Relaxed surfaces of LiMnO4 (Cmcm)

Miller indices refer to the conventional cell with roughly a = 5.5 Å, b = 8.3 Å, c = 6.2 Å. A slab's termination, or an adsorbate's site, needn't be the most stable one. Unless it was free, the lattice is the bulk crystal's, which may come from another functional.

A (112) slab (10 Li, 10 Mn and 40 O atoms), relaxed in r2SCAN+rVV10:
60
Lattice="4.9186 0 0 -1.112 10.97 0 0 0 27.8994" pbc="T T F"
O 3.858 10.342 6.969
O 2.888 0.221 8.24
O 3.532 3.187 8.309
O -0.496 5.646 8.386
Mn 3.28 10.683 8.382
Li 1.995 1.929 8.901
Li 3.76 7.421 9.032
O 0.322 0.874 9.066
Mn 4.333 4.254 9.169
O 3.328 9.346 9.319
O 0.899 3.705 9.475
O 2.016 6.72 9.651
O 3.583 4.5 10.544
O -0.195 7.49 10.786
O 2.521 1.82 10.86
Mn 1.321 7.012 11.045
O 0.605 10.315 10.969
Li 3.792 9.277 11.346
Li 1.889 3.729 11.369
Mn 2.472 0.485 11.759
O 2.099 8.148 11.816
O 1.313 5.675 11.936
O 3.975 0.003 12.083
O 0.193 2.946 12.238
O 1.718 0.797 13.112
O 2.86 3.743 13.274
O -0.515 9.036 13.397
O 3.603 6.562 13.521
Mn 4.364 3.263 13.594
Li 0 0 13.95
Li 1.903 5.485 13.95
Mn -0.557 7.707 14.305
O 0.203 4.408 14.379
O 4.321 1.934 14.502
O 0.946 7.227 14.626
O 2.088 10.173 14.787
O 3.614 8.024 15.662
O -0.168 10.967 15.816
O 2.494 5.295 15.964
O 1.708 2.822 16.084
Mn 1.334 10.485 16.14
Li 1.918 7.241 16.53
Li 0.014 1.693 16.553
O 3.202 0.655 16.93
Mn 2.486 3.958 16.855
O 1.286 9.15 17.039
O 4.002 3.48 17.114
O 0.224 6.47 17.356
O 1.79 4.25 18.249
O 2.908 7.265 18.424
O 0.478 1.624 18.581
Mn -0.527 6.716 18.731
O 3.485 10.096 18.834
Li 0.046 3.549 18.867
Li 1.811 9.041 18.998
Mn 0.526 0.287 19.517
O 4.303 5.324 19.513
O 0.274 7.783 19.59
O 0.919 10.749 19.659
O -0.052 0.628 20.93

A (011) slab (10 Li, 10 Mn and 40 O atoms), relaxed in r2SCAN+rVV10:
60
Lattice="5.4463 0 0 0 10.2552 0 0 0 26.3469" pbc="T T F"
O 0 1.081 6.989
O 0 6.389 7.214
O 1.296 8.669 7.192
O 4.151 8.669 7.192
Mn 0 7.909 7.719
Li 2.723 9.626 8.209
Li 0 4.852 8.403
Mn 0 1.361 8.525
O 0 2.937 8.783
O 1.323 0.704 9.18
O 4.124 0.704 9.18
O 0 7.945 9.31
O 2.723 3.216 9.66
O 1.409 5.461 9.658
O 4.038 5.461 9.658
O 2.723 8.263 9.698
Mn 2.723 4.702 10.193
Li 2.723 1.399 10.613
Li 0 6.581 10.773
Mn 2.723 8.378 11.272
O 2.723 9.9 11.701
O 2.723 4.729 11.772
O 1.411 7.651 11.857
O 4.035 7.651 11.857
O 1.316 2.175 12.014
O 4.13 2.175 12.014
O 0 10.184 12.072
O 0 5.07 12.198
Mn 0 1.429 12.567
Li 2.723 3.272 13.173
Li 0 8.4 13.173
Mn 0 5.115 13.78
O 0 1.474 14.149
O 1.316 4.369 14.333
O 4.13 4.369 14.333
O 0 6.615 14.275
O 1.411 9.148 14.49
O 4.035 9.148 14.49
O 2.723 1.815 14.575
O 2.723 6.899 14.645
Mn 2.723 8.421 15.075
Li 0 10.218 15.574
Li 2.723 5.145 15.734
Mn 2.723 1.842 16.154
O 2.723 8.536 16.649
O 1.409 1.083 16.688
O 4.038 1.083 16.688
O 2.723 3.328 16.687
O 0 8.854 17.037
O 1.323 5.84 17.167
O 4.124 5.84 17.167
O 0 3.606 17.564
Mn 0 5.183 17.822
Li 0 1.692 17.944
Li 2.723 7.173 18.138
Mn 0 8.89 18.628
O 0 0.155 19.132
O 1.296 8.131 19.155
O 4.151 8.131 19.155
O 0 5.463 19.357

A (110) slab (6 Li, 6 Mn and 24 O atoms), relaxed in r2SCAN+rVV10:
36
Lattice="4.9186 0 0 0 6.1693 0 0 0 29.8433" pbc="T T F"
O 2.661 4.627 7.164
Mn 2.479 4.627 8.715
O 1.668 3.325 9.16
O 1.668 5.929 9.16
O 3.947 4.627 9.424
Li 0.102 3.225 10.391
Li 0.102 6.029 10.391
O 0.979 1.542 11.326
O 3.245 0.252 11.462
O 3.245 2.832 11.462
O 0.682 4.627 11.712
Mn 2.472 1.542 11.948
Mn 0.58 4.627 13.317
O 2.392 1.542 13.557
O 4.728 3.332 13.792
O 4.728 5.922 13.792
O 2.068 4.627 13.934
Li 3.015 0 14.922
Li 3.015 3.085 14.922
O 3.962 1.542 15.909
O 1.302 0.247 16.052
O 1.302 2.837 16.052
O 3.638 4.627 16.286
Mn 0.532 1.542 16.526
Mn 3.559 4.627 17.896
O 0.43 1.542 18.131
O 2.786 3.337 18.382
O 2.786 5.917 18.382
O 0.133 4.627 18.517
Li 1.01 0.141 19.452
Li 1.01 2.944 19.452
O 2.084 1.542 20.42
O 4.363 0.241 20.684
O 4.363 2.844 20.684
Mn 3.552 1.542 21.129
O 3.369 1.542 22.68

A (111) slab (12 Li, 12 Mn and 48 O atoms), relaxed in r2SCAN+rVV10:
72
Lattice="7.8901 0 0 -2.3731 9.5468 0 0 0 25.2426" pbc="T T F"
O 4.841 3.594 7.248
O 3.61 8.366 7.172
Li 5.065 9.475 7.651
O 7.014 1.713 8.076
O 2.434 3.978 8.106
O 5.766 6.405 8.131
O 1.209 8.733 8.112
Mn 3.905 3.502 8.501
Mn 2.68 8.267 8.471
O -1.505 8.821 8.857
O 3.873 1.962 9.029
O -0.31 4.064 9.016
O 2.675 6.749 9.002
Li 1.265 5.287 9.092
Li 2.444 0.56 9.183
Mn -0.331 2.513 9.344
Mn -1.526 7.246 9.3
O -0.046 6.783 9.619
O 3.288 9.209 9.595
O 1.135 2.027 9.693
O 4.476 4.439 9.656
O 6.61 2.249 10.618
O 5.452 7.061 10.614
Li 4.816 1.234 10.708
Li 3.678 5.93 10.741
O 3.063 0.094 11.005
O 1.862 4.884 10.969
O 3.944 2.746 11.819
O 2.782 7.51 11.79
O 0.621 0.36 11.874
O -0.567 5.153 11.87
Mn 0.904 4.719 12.253
Mn -0.283 9.486 12.281
O 5.676 0.419 12.481
O 4.494 5.193 12.52
Li 7.233 1.799 12.616
Li 6.052 6.572 12.627
O 0.901 3.178 12.722
O -0.281 7.951 12.762
Mn 4.491 3.652 12.99
Mn 3.305 8.431 12.961
O 5.962 3.217 13.373
O 1.451 5.625 13.423
O 4.773 8.01 13.369
O 2.613 0.86 13.453
O 2.331 8.276 14.237
O 3.532 3.487 14.274
Li 1.717 2.44 14.502
Li 0.579 7.136 14.534
O -0.058 1.31 14.628
O -1.215 6.121 14.625
O 4.259 6.344 15.549
O 5.441 1.588 15.624
O 0.919 3.931 15.586
O -0.266 8.709 15.648
Mn 6.921 1.124 15.943
Mn 5.726 5.858 15.898
Li 2.951 7.811 16.06
O 2.72 1.621 16.241
Li 4.13 3.083 16.151
O 5.705 4.306 16.227
O 1.522 6.409 16.214
O 4.527 9.096 16.385
Mn 1.49 4.869 16.742
Mn 2.715 0.104 16.771
O -0.371 1.966 17.112
O 2.961 4.393 17.137
O 1.812 9.184 17.131
O -1.619 6.658 17.167
Li -2.044 8.442 17.592
O 0.554 4.777 17.995
O 1.785 0.005 18.07

A (021) slab (16 Li, 16 Mn and 64 O atoms), relaxed in r2SCAN+rVV10:
96
Lattice="7.8901 0 0 3.7595 10.2233 0 0 0 27.9296" pbc="T T F"
O 1.956 2.154 7.217
O 4.14 7.22 7.225
Li 5.661 0.826 7.549
O 7.149 1.759 8.2
O 8.044 4.216 8.217
O 9.04 6.918 8.182
O 9.954 9.365 8.173
O 4.122 1.391 8.397
Mn 2.635 1.927 8.607
O 6.103 6.451 8.701
Mn 4.636 7.003 8.697
O 5.588 3.743 8.928
Li 9.709 5.181 8.934
Mn 8.968 8.313 8.933
O 7.483 8.865 8.913
Mn 7.076 3.2 8.957
Li 3.747 10.173 9.023
O 1.796 0.834 9.443
O 2.687 3.32 9.413
O 3.666 5.929 9.441
O 4.61 8.426 9.489
O 9.451 8.132 10.427
O 7.559 3.02 10.452
Li 4.299 4.265 10.476
Li 6.18 9.293 10.492
O 6.951 0.345 10.731
O 8.843 5.453 10.716
O 4.876 2.509 11.547
O 3.974 0.036 11.551
O 5.864 5.147 11.57
O 6.781 7.615 11.575
O 3.017 4.691 12.085
O 4.891 9.811 12.095
Mn 7.541 0.128 12.185
Mn 9.427 5.238 12.17
Mn 3.941 1.45 12.321
Li 6.676 3.347 12.271
Mn 5.839 6.559 12.345
Li 8.569 8.456 12.27
O 2.457 1.994 12.356
O 4.358 7.107 12.383
O 7.526 1.533 12.97
O 8.505 4.178 12.957
O 9.418 6.644 12.956
O 10.384 9.287 12.969
O 4.482 1.254 13.794
O 6.384 6.356 13.816
Li 1.226 2.458 13.961
Li 3.104 7.556 13.969
O 5.837 3.658 14.113
O 7.738 8.759 14.135
O 1.837 0.727 14.96
O 2.803 3.369 14.974
O 3.715 5.835 14.973
O 4.694 8.48 14.96
O 7.863 2.907 15.546
Mn 6.381 3.455 15.585
O 9.764 8.02 15.574
Mn 8.279 8.563 15.609
Li 3.652 1.558 15.659
Li 5.544 6.666 15.659
Mn 4.68 9.885 15.745
O 7.329 0.202 15.834
Mn 2.793 4.775 15.759
O 9.204 5.322 15.845
O 5.44 2.398 16.354
O 6.357 4.866 16.359
O 7.345 7.505 16.383
O 8.246 9.978 16.378
O 3.378 4.56 17.213
O 5.269 9.668 17.198
Li 6.041 0.721 17.438
O 2.769 1.881 17.502
Li 7.922 5.748 17.454
O 4.662 6.994 17.477
O 7.61 1.587 18.44
O 8.554 4.085 18.489
O 9.534 6.694 18.517
O 10.424 9.179 18.486
Li 4.343 10.064 18.906
O 4.738 1.148 19.016
Mn 3.253 1.7 18.997
Li 2.511 4.833 18.995
O 6.632 6.271 19.002
Mn 5.144 6.813 18.973
Mn 7.585 3.01 19.233
O 6.118 3.562 19.229
Mn 9.585 8.086 19.323
O 8.099 8.622 19.533
O 3.181 3.095 19.748
O 4.177 5.797 19.713
O 5.071 8.254 19.73
O 2.267 0.648 19.757
Li 6.559 9.187 20.38
O 8.081 2.794 20.705
O 10.265 7.859 20.712

A (001) slab (8 Li, 8 Mn and 32 O atoms), relaxed in r2SCAN+rVV10:
48
Lattice="5.4463 0 0 0 8.192 0 0 0 26.6186" pbc="T T F"
O 0 2.212 7.229
O 2.723 6.18 7.294
Li 0 0.357 7.493
Mn 0 3.012 8.626
Mn 2.723 7.038 8.6
O 1.401 7.973 8.635
O 4.045 7.973 8.635
O 1.293 3.927 8.728
O 4.153 3.927 8.728
O 0 1.973 9.829
O 2.723 6.117 9.882
Li 2.723 4.084 10.159
Li 0 0 10.276
O 2.723 2.033 10.464
O 0 6.156 10.468
O 1.408 0.209 11.775
O 4.039 0.209 11.775
Mn 2.723 1.139 11.766
O 1.315 4.311 11.753
O 4.131 4.311 11.753
Mn 0 5.238 11.758
O 2.723 2.054 13.055
O 0 6.136 13.06
Li 2.723 4.105 13.288
Li 0 8.183 13.33
O 0 2.042 13.564
O 2.723 6.152 13.559
O 1.315 3.887 14.843
O 4.131 3.887 14.843
Mn 0 2.957 14.853
Mn 2.723 7.05 14.86
O 1.408 7.977 14.866
O 4.038 7.977 14.866
O 0 2.063 16.154
O 2.723 6.132 16.15
Li 2.723 4.096 16.342
Li 0 0.012 16.46
O 0 6.171 16.736
O 2.723 2.123 16.79
O 1.43 0.169 17.89
O 4.017 0.169 17.89
Mn 2.723 1.084 17.993
O 1.322 4.315 17.983
O 4.125 4.315 17.983
Mn 0 5.25 18.019
Li 2.723 3.739 19.126
O 0 6.108 19.324
O 2.723 1.884 19.389

A (112) slab (14 Li, 14 Mn and 56 O atoms), relaxed in r2SCAN+rVV10 with the first 30 atoms held:
84
Lattice="4.9186 0 0 -1.112 10.97 0 0 0 33.0007" pbc="T T F"
O 3.611 6.562 13.515
Mn 4.36 3.264 13.595
Li 0 0 13.95
Li 1.903 5.485 13.95
Mn -0.554 7.706 14.305
O 0.196 4.408 14.384
O 4.314 1.933 14.5
O 0.948 7.226 14.631
O 2.099 10.17 14.792
O 3.611 8.02 15.658
O -0.157 10.964 15.819
O 2.508 5.286 15.95
O 1.708 2.812 16.066
Mn 1.345 10.484 16.145
Li 0 1.735 16.5
Li 1.903 7.22 16.5
O 3.211 0.657 16.935
Mn 2.461 3.955 16.855
O 1.299 9.153 17.051
O 3.964 3.475 17.182
O 0.196 6.42 17.343
O 1.708 4.27 18.209
O 2.858 7.214 18.37
O 0.604 1.536 18.501
O 3.611 10.032 18.616
Mn -0.558 6.734 18.696
Li 0 3.469 19.051
Li 1.903 8.954 19.051
Mn 0.558 0.205 19.406
O 0.196 7.877 19.486
O 3.856 10.362 6.979
O 2.877 0.223 8.25
O 3.528 3.185 8.313
O -0.498 5.644 8.386
Mn 3.271 10.689 8.392
Li 1.984 1.925 8.91
Li 3.76 7.417 9.038
O 0.307 0.877 9.089
Mn 4.33 4.252 9.17
O 3.322 9.345 9.32
O 0.896 3.703 9.476
O 2.016 6.721 9.652
O 3.581 4.501 10.545
O -0.194 7.494 10.787
O 2.522 1.819 10.862
Mn 1.322 7.014 11.046
O 0.607 10.314 10.969
Li 3.793 9.284 11.344
Li 1.885 3.731 11.366
Mn 2.474 0.484 11.76
O 2.1 8.15 11.816
O 1.312 5.678 11.937
O 3.977 0.002 12.084
O 0.196 2.951 12.241
O 1.719 0.796 13.113
O 2.859 3.744 13.268
O -0.509 9.035 13.399
O 4.315 5.405 19.602
O 0.948 10.696 19.733
O 3.199 2.674 19.888
O 4.723 0.519 20.76
O 0.942 3.467 20.916
O 2.495 8.762 21.063
Mn 2.445 2.986 21.24
O 1.706 6.29 21.184
Li 1.921 10.708 21.635
Li 0.014 5.156 21.656
O 3.199 4.125 22.032
Mn 2.485 7.425 21.955
O 2.397 1.651 22.139
O 4 6.946 22.214
O 0.226 9.938 22.456
O 1.79 7.718 23.349
O 2.91 10.736 23.524
O 0.485 5.095 23.681
Mn -0.523 10.187 23.831
O 4.612 2.593 23.912
Li 0.046 7.023 23.963
Li 2.935 1.544 24.091
Mn 0.536 3.751 24.608
O -0.614 8.796 24.615
O 1.391 0.285 24.688
O 2.042 3.247 24.751
O -0.049 4.078 26.021

A (011) slab (16 Li, 16 Mn and 64 O atoms), relaxed in r2SCAN+rVV10 with the first 34 atoms held:
96
Lattice="5.4463 0 0 0 10.2552 0 0 0 33.7391" pbc="T T F"
Mn 0 5.111 13.72
O 0 1.49 14.207
O 0 6.613 14.21
O 1.315 4.368 14.279
O 4.131 4.368 14.279
O 1.408 9.159 14.532
O 4.038 9.159 14.532
O 2.723 1.782 14.604
O 2.723 6.914 14.601
Mn 2.723 8.417 15.091
Li 0 0 15.638
Li 2.723 5.128 15.638
Mn 2.723 1.839 16.184
O 1.408 1.096 16.743
O 4.038 1.096 16.743
O 2.723 3.341 16.674
O 2.723 8.473 16.671
O 1.315 5.887 16.996
O 4.131 5.887 16.996
O 0 3.642 17.065
O 0 8.765 17.068
Mn 0 5.145 17.555
Li 0 1.856 18.102
Li 2.723 6.983 18.102
Mn 0 8.822 18.648
O 0 0.069 19.138
O 0 5.201 19.135
O 1.315 8.079 19.207
O 4.131 8.079 19.207
O 2.723 0.37 19.529
O 1.408 2.615 19.46
O 4.038 2.615 19.46
O 2.723 5.494 19.532
Mn 2.723 1.873 20.02
O 0 1.094 7.011
O 0 6.403 7.217
O 1.296 8.682 7.193
O 4.15 8.682 7.193
Mn 0 7.923 7.72
Li 2.723 9.638 8.218
Li 0 4.859 8.402
Mn 0 1.37 8.548
O 0 2.946 8.808
O 1.323 0.712 9.201
O 4.124 0.712 9.201
O 0 7.961 9.31
O 2.723 3.218 9.662
O 1.41 5.466 9.653
O 4.036 5.466 9.653
O 2.723 8.278 9.702
Mn 2.723 4.707 10.19
Li 2.723 1.406 10.635
Li 0 6.602 10.761
Mn 2.723 8.39 11.277
O 2.723 9.91 11.712
O 2.723 4.734 11.768
O 1.411 7.661 11.859
O 4.036 7.661 11.859
O 1.314 2.171 12.058
O 4.132 2.171 12.058
O 0 5.056 12.139
O 0 10.185 12.134
Mn 0 1.433 12.624
Li 2.723 3.246 13.18
Li 0 8.413 13.19
Li 2.723 8.825 20.549
Li 0 3.737 20.559
Mn 2.723 5.551 21.116
O 2.723 1.928 21.6
O 2.723 7.053 21.605
O 1.409 4.812 21.681
O 4.038 4.812 21.681
O 1.312 9.577 21.88
O 4.134 9.577 21.88
O 0 2.249 21.971
O 0 7.329 22.027
Mn 0 8.849 22.463
Li 2.723 0.382 22.978
Li 0 5.577 23.104
Mn 0 2.277 23.55
O 0 8.961 24.037
O 1.313 1.517 24.086
O 4.133 1.517 24.086
O 0 3.765 24.078
O 2.723 9.277 24.429
O 1.401 6.271 24.538
O 4.046 6.271 24.538
O 2.723 4.037 24.931
Mn 2.723 5.613 25.191
Li 2.723 2.125 25.337
Li 0 7.6 25.521
Mn 2.723 9.316 26.019
O 2.723 0.58 26.523
O 1.427 8.556 26.546
O 4.019 8.556 26.546
O 2.723 5.889 26.728
